Relaxed structures: P2/c ScNbO4(11-1) on Immm RbO(011)

2 cells of ScNbO4(11-1) on 5 of RbO(011), with [011] along [31-1]; the film is strained by +2.2% and +0.5% in the plane and −1.1% along its normal. The learned potential PET-MAD placed the film on the substrate, for up to three pairs of terminations. DFT then relaxed up to 6 Å on each side of the interface, with the rest of the substrate held and the rest of the film rigid, and the same atoms of each slab alone.

The interface (28 Nb, 152 O, 40 Rb and 28 Sc atoms), relaxed in r2SCAN+rVV10:
248
Lattice="-6.21 -4.6033 0 8.2801 -9.2067 0 0 0 51.84" pbc="T T F"
Rb 2.057 -12.182 6.757
Rb -0.013 -7.579 6.757
Rb 4.127 -7.579 6.757
Rb -2.083 -2.975 6.757
Rb 2.057 -2.975 6.757
O 2.054 -9.355 7.312
O 6.194 -9.355 7.312
O -4.156 -4.752 7.312
O -0.016 -4.752 7.312
O 4.124 -4.752 7.312
O -2.087 -8.367 8.461
O 2.053 -8.367 8.461
O 6.193 -8.367 8.461
O -4.157 -3.763 8.461
O -0.017 -3.763 8.461
Rb -0.011 -10.162 9.002
Rb 4.128 -10.162 9.002
Rb -2.082 -5.559 9.002
Rb 2.058 -5.559 9.002
Rb -0.012 -0.956 9.002
Rb -2.07 -8.301 11.324
Rb 2.07 -8.301 11.324
Rb 6.21 -8.301 11.324
Rb -4.14 -3.698 11.324
Rb 0 -3.698 11.324
O 0 -10.106 11.861
O 4.14 -10.106 11.861
O -2.07 -5.503 11.861
O 2.07 -5.503 11.861
O 0 -0.9 11.861
O 2.07 -13.73 13.017
O 0 -9.127 13.017
O 4.14 -9.127 13.017
O -2.07 -4.524 13.017
O 2.07 -4.524 13.017
Rb 2.07 -10.932 13.553
Rb -4.14 -6.329 13.553
Rb 0 -6.329 13.553
Rb 4.14 -6.329 13.553
Rb -2.07 -1.726 13.553
Rb 2.07 -13.661 15.865
Rb 0 -9.058 15.865
Rb 4.14 -9.058 15.865
Rb -2.07 -4.454 15.865
Rb 2.07 -4.454 15.865
O 2.07 -10.863 16.401
O -4.14 -6.26 16.401
O 0 -6.26 16.401
O 4.14 -6.26 16.401
O -2.07 -1.656 16.401
O 2.07 -9.884 17.557
O 6.21 -9.884 17.557
O -4.14 -5.28 17.557
O 0 -5.28 17.557
O 4.14 -5.28 17.557
Rb 4.133 -11.69 18.087
Rb -2.067 -7.094 18.113
Rb 2.069 -7.07 18.131
Rb 6.212 -7.074 18.122
Rb -0.001 -2.486 18.111
Rb 1.977 -9.799 20.444
Rb 6.217 -9.816 20.404
Rb -4.159 -5.221 20.407
Rb 4.143 -5.264 20.545
Rb 0.016 -5.204 20.47
O 4.077 -11.661 20.874
O -2.064 -7.046 20.946
O -0.003 -2.442 21.006
O 2.047 -7.059 21.119
O 6.225 -7.077 21.096
O 4.08 -10.617 21.918
O -2.09 -5.998 21.998
O -0.002 -1.413 22.076
O 0.004 -10.681 22.209
O 2.052 -6.021 22.183
Rb -2.177 -3.11 22.713
Rb 2.085 -12.455 22.753
Rb 4.164 -7.949 22.772
Rb -0.093 -7.796 22.81
Rb 2.12 -3.196 22.752
O 4.704 -10.945 25.094
O -2.538 -8.638 25.077
O 6.468 -8.719 25.315
O 4.131 -6.666 25.301
O -3.13 -4.333 25.275
O -0.765 -6.45 25.415
Sc -0.091 -11.398 25.928
O 0.163 -9.29 25.919
O 1.105 -4.368 25.929
O -0.888 -2.402 25.905
O 2.172 -11.297 25.951
Nb 2.756 -5.643 26.043
Sc -1.132 -4.529 25.982
Nb -4.458 -3.322 26.121
Nb 6.02 -10.245 26.213
Nb -1.252 -7.979 26.273
Sc 2.268 -9.298 26.516
Sc 1.213 -2.384 26.513
O 1.904 -7.206 26.805
O -5.335 -4.904 26.821
O 4.272 -9.152 27.095
O -2.988 -6.843 27.117
O 3.763 -4.966 27.448
O -3.411 -2.667 27.482
O 5.992 -7.02 27.931
O -1.259 -4.739 27.955
O 6.541 -9.745 28.117
O -0.723 -7.479 28.167
O 1.63 -9.498 28.398
O 0.578 -2.596 28.398
Nb 4.846 -8.648 28.881
Sc 1.199 -7.468 28.889
Nb -2.415 -6.349 28.903
Sc 0.157 -0.554 28.889
O 2.482 -12.278 29.03
O 1.436 -5.383 29.043
O 3.462 -7.384 29.197
O -3.792 -5.082 29.214
Nb 1.061 -11.086 29.374
Sc 3.669 -5.309 29.448
Nb 0.032 -4.182 29.385
Sc -3.574 -3.004 29.47
O 4.293 -10.164 29.859
O -2.97 -7.871 29.866
O -0.596 -9.836 30.11
O -1.628 -2.925 30.111
O 6.155 -7.988 30.277
O -1.101 -5.678 30.29
O 1.086 -7.714 30.964
O 0.051 -0.809 30.964
O 1.632 -10.484 31.143
O 0.597 -3.579 31.143
O 2.951 -5.547 31.397
O -4.294 -3.245 31.397
Sc 3.573 -10.441 31.896
Nb -0.061 -9.282 31.908
Sc 2.538 -3.537 31.896
Nb -1.096 -2.377 31.908
O 3.815 -8.344 32.017
O -3.43 -6.042 32.017
O 5.792 -10.351 32.202
O -1.453 -8.05 32.202
Sc 6.039 -8.254 32.328
Nb 2.426 -7.112 32.317
Sc -1.206 -5.952 32.328
Nb -4.819 -4.81 32.317
O -0.59 -10.846 32.826
O -1.625 -3.941 32.826
O 1.766 -12.818 33.084
O 0.731 -5.913 33.084
O 1.278 -8.679 33.259
O 0.243 -1.774 33.259
O 3.464 -10.706 33.931
O 2.429 -3.801 33.931
O 2.975 -6.571 34.11
O -4.27 -4.269 34.11
O 5.328 -8.539 34.364
O -1.917 -6.237 34.364
Nb 2.316 -12.274 34.875
Sc 4.916 -6.528 34.863
Nb 1.281 -5.369 34.875
Sc -2.329 -4.227 34.863
O -1.053 -9.034 34.984
O -2.088 -2.129 34.984
O 0.924 -11.041 35.169
O -0.111 -4.136 35.169
Nb 4.803 -10.104 35.284
Sc 1.171 -8.944 35.295
Nb -2.442 -7.802 35.284
Sc 0.136 -2.039 35.295
O 7.997 -9.235 35.793
O 0.752 -6.933 35.793
O 3.108 -8.905 36.051
O -4.137 -6.603 36.051
O 3.655 -11.671 36.226
O 2.62 -4.766 36.226
O 4.806 -6.793 36.898
O -2.439 -4.491 36.898
O 5.352 -9.563 37.077
O -1.893 -7.261 37.077
O 0.46 -9.229 37.331
O -0.575 -2.324 37.331
Sc 7.293 -9.52 37.83
Nb 3.658 -8.361 37.842
Sc 0.048 -7.219 37.83
Nb -3.587 -6.059 37.842
O 1.325 -12.026 37.951
O 0.29 -5.121 37.951
O 2.267 -7.128 38.136
O -4.978 -4.827 38.136
Sc 3.548 -11.936 38.262
Nb -0.065 -10.794 38.251
Sc 2.513 -5.031 38.262
Nb -1.099 -3.889 38.251
O 3.129 -9.925 38.76
O 2.094 -3.02 38.76
O 4.45 -4.992 39.018
O -2.795 -2.69 39.018
O 4.997 -7.758 39.193
O -2.248 -5.457 39.193
O 7.183 -9.784 39.865
O -0.062 -7.483 39.865
O 0.462 -10.249 40.039
O -0.573 -3.344 40.039
O 2.839 -12.201 40.281
O 1.804 -5.296 40.281
Sc 2.4 -10.153 40.693
Sc 1.365 -3.248 40.693
Nb -1.204 -8.975 40.777
Nb -2.239 -2.07 40.777
O 2.635 -8.079 40.934
O -4.61 -5.777 40.934
O 4.646 -10.086 41.109
O -2.599 -7.784 41.109
Sc 4.904 -7.995 41.288
Nb 1.26 -6.814 41.265
Sc -2.341 -5.694 41.288
Nb -5.985 -4.512 41.265
O 4.472 -5.952 41.755
O -2.773 -3.65 41.755
O 6.811 -8.006 42.017
O -0.434 -5.705 42.017
O 0.11 -8.442 42.183
O -0.925 -1.537 42.183
O 2.287 -10.494 42.672
O 1.252 -3.589 42.672
O 1.831 -6.332 43.034
O -5.414 -4.03 43.034
O 4.192 -8.253 43.325
O -3.053 -5.952 43.325
Sc 3.825 -6.156 43.66
Sc -3.42 -3.855 43.66
Nb 1.111 -12.113 43.939
Nb 0.076 -5.208 43.939
Nb 3.317 -9.835 44.05
Nb 2.282 -2.93 44.05
O 5 -11.072 44.158
O -0.281 -10.769 44.242
O -2.245 -8.77 44.158
Sc -0.014 -8.65 44.177
O -1.316 -3.864 44.242
Sc -1.049 -1.745 44.177
O 6.868 -9.047 44.781
O -0.377 -6.746 44.781
O 1.978 -8.833 44.852
O 0.943 -1.928 44.852
O 2.464 -11.454 45.032
O 1.429 -4.548 45.032

The strained slab of P2/c ScNbO4(11-1) alone (28 Nb, 112 O and 28 Sc atoms), relaxed in r2SCAN+rVV10:
168
Lattice="-6.21 -4.6033 0 8.2801 -9.2067 0 0 0 33.6" pbc="T T F"
O 4.663 -10.938 6.836
O -2.582 -8.636 6.836
O 4.105 -6.646 7.014
O -3.14 -4.344 7.013
O 6.464 -8.734 7.11
O -0.781 -6.432 7.11
O 0.151 -9.304 7.649
O -0.884 -2.399 7.65
O 2.126 -11.294 7.716
Sc 6.102 -6.816 7.681
Sc -1.143 -4.514 7.681
O 1.091 -4.389 7.716
Nb 2.769 -5.634 7.808
Nb -4.476 -3.333 7.808
Nb 5.999 -10.269 7.949
Nb -1.246 -7.967 7.949
Sc 2.256 -9.308 8.209
Sc 1.221 -2.403 8.21
O 1.902 -7.214 8.556
O -5.343 -4.912 8.556
O 4.254 -9.149 8.844
O -2.991 -6.847 8.844
O 3.796 -4.986 9.198
O -3.449 -2.684 9.198
O 5.981 -7.035 9.679
O -1.265 -4.733 9.679
O 6.522 -9.769 9.867
O -0.723 -7.467 9.867
O 1.621 -9.515 10.123
O 0.586 -2.61 10.123
Nb 4.833 -8.659 10.615
Sc 1.187 -7.477 10.587
Nb -2.412 -6.357 10.615
Sc 0.152 -0.573 10.587
O 2.466 -12.292 10.763
O 1.431 -5.387 10.763
O 3.46 -7.393 10.942
O -3.785 -5.091 10.942
Nb 1.068 -11.094 11.09
Nb 0.033 -4.189 11.09
Sc 3.672 -5.316 11.179
Sc -3.573 -3.015 11.179
O 4.28 -10.18 11.591
O -2.965 -7.878 11.591
O -0.597 -9.837 11.836
O -1.632 -2.932 11.836
O 6.146 -7.984 12.015
O -1.099 -5.682 12.015
O 1.081 -7.723 12.683
O 0.046 -0.818 12.683
O 1.627 -10.493 12.862
O 0.592 -3.588 12.862
O 2.946 -5.556 13.116
O -4.299 -3.254 13.116
Sc 3.568 -10.451 13.615
Nb -0.066 -9.291 13.627
Sc 2.533 -3.546 13.615
Nb -1.101 -2.386 13.627
O 3.81 -8.354 13.736
O -3.435 -6.052 13.736
O 5.787 -10.361 13.921
O -1.458 -8.059 13.921
Sc 6.034 -8.264 14.047
Nb 2.421 -7.121 14.036
Sc -1.211 -5.962 14.047
Nb -4.824 -4.82 14.036
O 5.615 -6.252 14.544
O -1.63 -3.951 14.544
O 1.761 -12.827 14.803
O 0.726 -5.922 14.803
O 1.273 -8.689 14.978
O 0.238 -1.784 14.978
O 3.459 -10.715 15.65
O 2.424 -3.81 15.65
O 2.97 -6.58 15.829
O -4.275 -4.278 15.829
O 5.323 -8.548 16.083
O -1.922 -6.246 16.083
Nb 2.311 -12.283 16.594
Sc 4.911 -6.538 16.582
Nb 1.276 -5.378 16.594
Sc -2.334 -4.236 16.582
O -1.058 -9.044 16.703
O -2.093 -2.139 16.703
O 0.919 -11.051 16.888
O -0.116 -4.146 16.888
Nb 4.798 -10.113 17.003
Sc 1.166 -8.954 17.014
Nb -2.447 -7.812 17.003
Sc 0.131 -2.049 17.014
O 7.992 -9.244 17.511
O 0.747 -6.943 17.511
O 3.103 -8.914 17.77
O -4.142 -6.613 17.77
O 3.65 -11.681 17.945
O 2.615 -4.776 17.945
O 4.801 -6.802 18.617
O -2.444 -4.5 18.617
O 5.347 -9.572 18.796
O -1.898 -7.27 18.796
O 0.455 -9.238 19.049
O -0.58 -2.333 19.049
Sc 7.288 -9.53 19.549
Sc 0.043 -7.228 19.549
Nb 3.653 -8.37 19.561
Nb -3.592 -6.069 19.561
O 1.32 -12.036 19.67
O 0.285 -5.131 19.67
O 2.261 -7.138 19.855
O -4.983 -4.836 19.855
Sc 3.543 -11.946 19.981
Nb -0.069 -10.804 19.97
Sc 2.508 -5.041 19.981
Nb -1.104 -3.899 19.97
O 3.124 -9.935 20.478
O 2.089 -3.03 20.478
O 4.445 -5.001 20.736
O -2.8 -2.7 20.736
O 4.992 -7.768 20.912
O -2.253 -5.466 20.912
O 7.178 -9.794 21.584
O -0.067 -7.492 21.584
O 0.457 -10.258 21.758
O -0.578 -3.353 21.758
O 2.834 -12.21 22
O 1.799 -5.306 22
Sc 2.395 -10.162 22.412
Sc 1.36 -3.257 22.412
Nb -1.209 -8.985 22.496
Nb -2.244 -2.08 22.496
O 2.63 -8.088 22.652
O -4.615 -5.786 22.652
O 4.641 -10.095 22.828
O -2.604 -7.793 22.828
Sc 4.899 -8.005 23.006
Nb 1.255 -6.823 22.983
Sc -2.346 -5.703 23.006
Nb -5.99 -4.522 22.983
O 4.467 -5.961 23.474
O -2.778 -3.66 23.474
O 6.806 -8.016 23.736
O -0.439 -5.714 23.736
O 0.105 -8.451 23.902
O -0.93 -1.546 23.902
O 2.282 -10.503 24.39
O 1.247 -3.598 24.39
O 1.826 -6.341 24.753
O -5.419 -4.039 24.753
O 4.187 -8.263 25.044
O -3.058 -5.961 25.044
Sc 3.82 -6.166 25.379
Sc -3.425 -3.864 25.379
Nb 1.106 -12.123 25.658
Nb 0.071 -5.217 25.658
Nb 3.312 -9.845 25.769
Nb 2.277 -2.94 25.769
O 4.995 -11.081 25.877
O -2.25 -8.779 25.877
Sc -0.019 -8.66 25.896
Sc -1.054 -1.755 25.896
O -0.285 -10.778 25.96
O -1.32 -3.873 25.96
O 6.863 -9.057 26.5
O -0.382 -6.755 26.5
O 1.973 -8.842 26.57
O 0.938 -1.938 26.57
O 2.459 -11.463 26.751
O 1.424 -4.558 26.751
